Relaxed point defects in CdSc2S4 (Fd-3m)

Each is one defect in a periodic cell, named by the atoms that it adds and removes. Nearby atoms may have rearranged, and its site needn't be the most stable one. Unless it was free, the lattice is the bulk crystal's, which may come from another functional.

One S vacancy (Cd10S39Sc20), relaxed in r2SCANh:
69
Lattice="-10.7685 0 0 16.1528 10.7685 5.3843 -16.1528 5.3843 -10.7685" pbc="T T T"
Sc -21.566 5.382 -10.758
S -18.957 5.497 -10.65
Cd -14.09 7.422 -8.725
S -21.385 5.501 -8.171
S -18.894 7.975 -8.163
Sc -18.739 5.368 -8.082
Sc -10.614 8.04 -8.105
S -16.189 5.323 -7.977
S -10.93 10.596 -7.993
Cd -12.07 4.033 -6.718
Cd -6.707 9.467 -6.683
S -10.928 8.162 -5.554
S -13.374 10.596 -5.554
S -16.248 2.794 -5.494
S -7.955 5.273 -5.498
S -5.485 13.564 -5.494
Sc -16.148 5.367 -5.435
Sc -10.773 10.764 -5.392
Sc -8.071 13.55 -5.363
S -13.551 5.502 -5.273
Sc -13.473 8.046 -5.256
S -5.25 7.966 -5.276
S -8.201 10.909 -5.281
S -10.659 13.333 -5.28
Cd -9.439 6.724 -4.068
Cd -4.02 12.101 -4.05
S -8.155 2.6 -2.79
S -5.263 5.493 -2.816
S -2.793 7.969 -2.763
S 0.108 10.896 -2.821
S 2.606 13.357 -2.786
Sc -2.691 5.358 -2.673
Sc -5.399 8.067 -2.68
Sc -8.076 10.784 -2.703
Sc 0.025 13.531 -2.693
Sc -10.729 2.699 -2.608
S -13.323 2.793 -2.565
S -10.876 5.284 -2.58
S -7.975 8.188 -2.603
S -5.485 10.653 -2.582
S -2.562 13.564 -2.588
Cd -6.689 4.041 -1.331
Cd -1.315 9.466 -1.312
S -2.58 5.273 -0.095
S -5.499 8.185 -0.108
S 2.81 10.661 -0.117
Sc -2.583 2.68 0.006
S -0.034 2.798 -0.046
Sc -0.001 5.338 -0.005
Sc 2.681 8.092 -0.022
Sc 5.403 10.78 0.011
Sc 8.087 13.454 0.01
S -5.232 2.588 0.129
S 2.596 5.495 0.123
S 0.11 7.955 0.114
S 5.511 13.354 0.15
S -2.792 10.88 0.152
Cd -4.052 6.722 1.362
Cd 1.361 12.116 1.355
S 0.132 5.498 2.589
S 2.589 8.011 2.583
S 5.507 10.888 2.586
Sc 2.678 5.523 2.667
Sc -0.025 8.095 2.691
S 8.171 8.196 2.819
S 10.669 10.663 2.811
Sc 8.084 10.793 2.785
Cd 4.075 9.468 4.078
S 8.19 10.72 5.345
